Relaxed structures from a DFT study of the aqueous equilibrium [Fe(H2O)6]³⁺ + C7H3NO4²⁻ ⇌ [Fe(C7H3NO4)(H2O)3]⁺ + 3 H2O; ligand, in any protonation state: dipicolinate

They can include metastable forms and fragments. Learned potentials proposed many of the starting structures.

A dissolved species (7 C, 1 Fe, 9 H, 1 N and 7 O atoms, charge +1, sextet), relaxed in B3LYP-D4 in a continuum of water:
25
pbc="F F F"
Fe -0.845 0.74 0.805
N 0.391 -0.381 -0.416
C -0.142 -1.41 -1.069
C -1.621 -1.554 -0.777
O -2.067 -0.649 0.049
O -2.302 -2.44 -1.28
C 0.656 -2.199 -1.896
C 2.013 -1.865 -2.006
C 2.541 -0.773 -1.303
C 1.673 -0.039 -0.497
C 1.984 1.168 0.362
O 0.941 1.619 1.003
O 3.109 1.649 0.431
H 0.23 -3.046 -2.435
H 2.666 -2.462 -2.646
H 3.594 -0.5 -1.378
O -1.387 2.055 -0.713
O -0.488 -0.457 2.47
O -2.064 1.866 2.038
H -2.28 2.784 1.802
H -1.092 2.98 -0.64
H -1.247 -0.936 2.846
H -2.326 2.08 -0.966
H -0.005 -0.064 3.217
H -1.934 1.835 3.001

A dissolved species (7 C, 1 Fe, 11 H, 1 N and 8 O atoms, charge +1, sextet), relaxed in B3LYP-D4 in a continuum of water:
28
pbc="F F F"
Fe -1.087 -0.351 -0.193
N 0.93 0.293 0.156
C 1.571 -0.15 1.236
C 0.724 -1.081 2.064
O -0.455 -1.265 1.567
O 1.143 -1.595 3.101
C 2.879 0.249 1.507
C 3.499 1.129 0.612
C 2.805 1.582 -0.515
C 1.5 1.131 -0.708
C 0.581 1.496 -1.845
O -0.577 0.929 -1.758
O 0.929 2.259 -2.746
H 3.392 -0.122 2.395
H 4.522 1.462 0.795
H 3.258 2.269 -1.23
O -0.416 -1.977 -1.308
O -2.807 -0.185 -1.561
O -1.82 1.259 0.908
O -2.744 -1.587 0.591
H -0.828 -2.099 -2.181
H -0.449 -2.842 -0.864
H -3.677 -0.019 -1.162
H -2.629 0.562 -2.157
H -2.281 1.944 0.394
H -2.402 1.039 1.656
H -3.187 -2.178 -0.04
H -2.375 -2.155 1.288

A dissolved species (7 C, 1 Fe, 9 H, 1 N and 7 O atoms, charge +1, sextet), relaxed in B3LYP-D4 in a continuum of water:
25
pbc="F F F"
Fe 0.412 1.29 0.255
N -0.2 -0.655 -0.096
C 0.128 -1.586 0.794
C 0.912 -1.002 1.951
O 1.305 -1.689 2.886
O 1.11 0.282 1.835
C -0.254 -2.911 0.591
C -0.983 -3.209 -0.568
C -1.312 -2.202 -1.487
C -0.889 -0.905 -1.206
C -1.103 0.351 -2.025
O -0.57 1.41 -1.482
O -1.717 0.341 -3.086
H 0.012 -3.682 1.314
H -1.298 -4.237 -0.758
H -1.878 -2.418 -2.393
O -1.314 1.801 1.297
O 2.22 1.043 -0.745
O 1.045 3.221 0.642
H -1.221 2.068 2.228
H -1.913 2.443 0.879
H 2.343 1.536 -1.575
H 3.035 1.16 -0.227
H 1.732 3.642 0.097
H 0.4 3.908 0.881

A dissolved species (7 C, 1 Fe, 11 H, 1 N and 8 O atoms, charge +1, sextet), relaxed in B3LYP-D4 in a continuum of water:
28
pbc="F F F"
Fe -0.662 0.022 0.953
N 0.564 -0.017 -0.806
C 1.888 0.039 -0.672
C 2.317 0.121 0.771
O 1.32 0.117 1.593
O 3.502 0.18 1.096
C 2.724 0.015 -1.787
C 2.133 -0.072 -3.052
C 0.74 -0.133 -3.169
C -0.019 -0.101 -2
C -1.522 -0.155 -1.902
O -1.949 -0.106 -0.684
O -2.237 -0.236 -2.9
H 3.806 0.063 -1.661
H 2.757 -0.094 -3.947
H 0.247 -0.203 -4.139
O -0.637 0.223 3.152
O -0.603 -2.053 1.095
O -0.772 2.099 0.869
O -2.738 -0.098 1.697
H 0.286 0.096 3.43
H -1.167 -0.415 3.658
H 0.049 -2.42 1.717
H -1.447 -2.498 1.285
H -1.551 2.464 0.414
H -0.7 2.573 1.715
H -3.32 0.018 0.927
H -3.008 0.571 2.347

A dissolved species (7 C, 1 Fe, 11 H, 1 N and 8 O atoms, charge +1, sextet), relaxed in B3LYP-D4 in a continuum of water:
28
pbc="F F F"
Fe 1.161 -0.412 1.323
N -0.315 -0.303 -0.523
C -0.759 0.708 -1.29
C 0.056 1.967 -1.341
O 1.262 2 -1.14
O -0.651 3.034 -1.662
C -1.891 0.59 -2.103
C -2.563 -0.632 -2.151
C -2.074 -1.693 -1.395
C -0.952 -1.48 -0.59
C -0.377 -2.606 0.244
O 0.605 -2.273 1.018
O -0.827 -3.746 0.152
H -2.221 1.437 -2.703
H -3.445 -0.754 -2.782
H -2.544 -2.676 -1.412
O 2.551 -0.212 -0.229
O -0.642 -0.155 2.448
O 2.377 -0.777 2.66
O 1.249 1.681 1.664
H -0.067 3.814 -1.741
H 2.276 0.571 -0.764
H 3.463 -0.046 0.063
H -0.974 -0.97 2.86
H -0.595 0.506 3.158
H 2.524 -1.701 2.922
H 1.818 1.928 2.413
H 1.556 2.202 0.899

A dissolved species (7 C, 1 Fe, 9 H, 1 N and 7 O atoms, charge +1, sextet), relaxed in B3LYP-D4 in a continuum of water:
25
pbc="F F F"
Fe -0.761 -0.431 1.065
N 0.357 0.238 -0.54
C 1.316 -0.553 -1.01
C 1.396 -1.853 -0.237
O 0.517 -1.929 0.722
O 2.214 -2.725 -0.508
C 2.098 -0.138 -2.087
C 1.833 1.123 -2.638
C 0.814 1.932 -2.117
C 0.081 1.439 -1.039
C -1.058 2.106 -0.295
O -1.529 1.374 0.676
O -1.471 3.22 -0.596
H 2.888 -0.78 -2.479
H 2.427 1.479 -3.482
H 0.595 2.916 -2.533
O -2.209 -1.33 -0.126
O -1.88 -1.083 2.68
O 0.526 0.4 2.473
H -3.121 -0.999 -0.049
H -1.469 -1.155 3.558
H 0.165 1.094 3.052
H -2.489 -1.835 2.582
H -2.263 -2.302 -0.116
H 1.024 -0.21 3.045

A dissolved species (7 C, 1 Fe, 11 H, 1 N and 8 O atoms, charge +1, sextet), relaxed in B3LYP-D4 in a continuum of water:
28
pbc="F F F"
Fe -0.85 0.705 0.398
N 0.702 -0.582 -0.327
C 1.251 -0.328 -1.514
C 0.652 0.887 -2.175
O 1.031 1.279 -3.279
O -0.274 1.442 -1.468
C 2.263 -1.14 -2.024
C 2.686 -2.229 -1.254
C 2.095 -2.476 -0.01
C 1.09 -1.613 0.422
C 0.331 -1.695 1.722
O 0.553 -2.579 2.549
O -0.546 -0.756 1.856
H 2.703 -0.919 -2.997
H 3.476 -2.885 -1.624
H 2.402 -3.315 0.615
O -2.229 2.32 -0.159
O 0.58 1.988 1.21
O -2.291 -0.567 -0.416
O -2.058 1.226 2.154
H -2.193 2.462 -1.119
H -3.167 2.22 0.074
H 0.36 2.439 2.042
H 0.93 2.667 0.607
H -3.099 -0.154 -0.764
H -2.577 -1.308 0.147
H -1.716 0.747 2.928
H -2.105 2.164 2.405

A dissolved species with 12 outer waters (7 C, 1 Fe, 33 H, 1 N and 19 O atoms, charge +1, sextet), relaxed in B3LYP-D4 in a continuum of water:
61
pbc="F F F"
Fe -0.046 -0.806 -0.181
N 1.554 -1.861 -1.02
C 1.283 -2.894 -1.811
C -0.203 -3.122 -1.969
O -0.927 -2.282 -1.285
O -0.652 -4.018 -2.676
C 2.319 -3.635 -2.381
C 3.634 -3.26 -2.081
C 3.888 -2.176 -1.229
C 2.792 -1.488 -0.71
C 2.808 -0.316 0.239
O 1.629 0.15 0.51
O 3.856 0.125 0.716
H 2.099 -4.48 -3.034
H 4.468 -3.819 -2.51
H 4.904 -1.874 -0.974
O -0.194 0.454 -1.772
O -0.02 -1.997 1.46
O -1.519 0.281 0.73
H -1.757 1.178 0.35
H 0.076 1.406 -1.611
H -0.876 -2.474 1.682
H -1.098 0.486 -2.21
H 0.335 -1.566 2.301
H -1.464 0.412 1.722
O 1.546 2.812 1.184
H 1.643 1.837 1.077
H 2.425 3.142 1.423
O 0.35 2.998 -1.285
H 0.752 3.566 -1.985
H 0.902 3.082 -0.473
O -3.531 -1.854 -1.956
H -2.615 -2.17 -1.766
H -3.937 -2.525 -2.525
O -2.315 -3.233 1.888
H -2.971 -2.587 1.514
H -2.556 -3.334 2.821
O -1.327 0.904 3.298
H -1.182 1.872 3.105
H -2.124 0.848 3.846
O -2.054 2.747 -0.081
H -1.284 2.981 -0.656
H -2.854 2.965 -0.582
O -2.587 0.54 -2.899
H -3.097 1.255 -2.488
H -3.039 -0.293 -2.617
O 0.814 -0.798 3.646
H 0.101 -0.12 3.658
H 1.654 -0.291 3.546
O -0.862 3.396 2.419
H 0.047 3.255 2.068
H -1.423 3.33 1.618
O 1.483 4.542 -3.246
H 1.56 4.067 -4.089
H 0.975 5.34 -3.462
O -3.886 -1.314 0.75
H -3.143 -0.676 0.75
H -3.954 -1.573 -0.195
O 3.181 0.667 3.418
H 3.476 0.601 2.484
H 2.941 1.599 3.533

A dissolved species with 12 outer waters (7 C, 1 Fe, 35 H, 1 N and 20 O atoms, charge +1, sextet), relaxed in B3LYP-D4 in a continuum of water:
64
pbc="F F F"
Fe 0.615 -0.128 -0.354
N 1.554 -0.111 -2.332
C 2.873 0.038 -2.425
C 3.527 0.178 -1.077
O 2.704 0.154 -0.098
O 4.758 0.3 -0.973
C 3.515 0.054 -3.663
C 2.732 -0.087 -4.813
C 1.347 -0.237 -4.695
C 0.793 -0.245 -3.416
C -0.664 -0.385 -3.071
O -0.898 -0.405 -1.816
O -1.534 -0.452 -3.957
H 4.598 0.175 -3.716
H 3.201 -0.079 -5.799
H 0.705 -0.346 -5.57
O 1.08 0.009 1.812
O 0.735 -2.142 -0.268
O 0.288 1.889 -0.511
O -1.293 -0.235 0.75
H 1.988 -0.295 2.069
H 0.466 -0.478 2.402
H 1.298 -2.574 0.443
H -0.134 -2.633 -0.353
H -0.636 2.117 -0.837
H 0.403 2.353 0.366
H -2.075 -0.549 0.233
H -1.575 0.606 1.206
O -2.137 2.551 -1.379
H -2.675 1.84 -1.793
H -2.705 2.907 -0.662
O -3.795 3.479 0.715
H -4.728 3.23 0.618
H -3.807 4.431 0.901
O -3.693 0.486 -2.56
H -3.031 0.104 -3.188
H -4.484 0.686 -3.083
O 2.343 -3.233 1.516
H 2.776 -2.486 1.998
H 1.903 -3.759 2.201
O 3.429 -1.019 2.711
H 3.529 -1.023 3.675
H 4.28 -0.656 2.343
O 5.681 -0.048 1.58
H 5.372 0.137 0.656
H 5.931 0.817 1.94
O -0.943 -1.391 3.179
H -1.254 -1.25 2.255
H -0.88 -2.35 3.303
O -2.574 0.461 4.447
H -3.471 0.113 4.562
H -2.046 -0.297 4.107
O 0.538 2.76 2.014
H 0.918 1.868 2.16
H -0.423 2.604 2.181
O -3.474 -1.279 -0.5
H -3.691 -0.676 -1.255
H -4.28 -1.353 0.033
O -1.607 -3.348 -0.623
H -1.848 -3.996 0.056
H -2.319 -2.668 -0.597
O -2.052 1.909 2.169
H -2.769 2.455 1.779
H -2.384 1.505 3.006
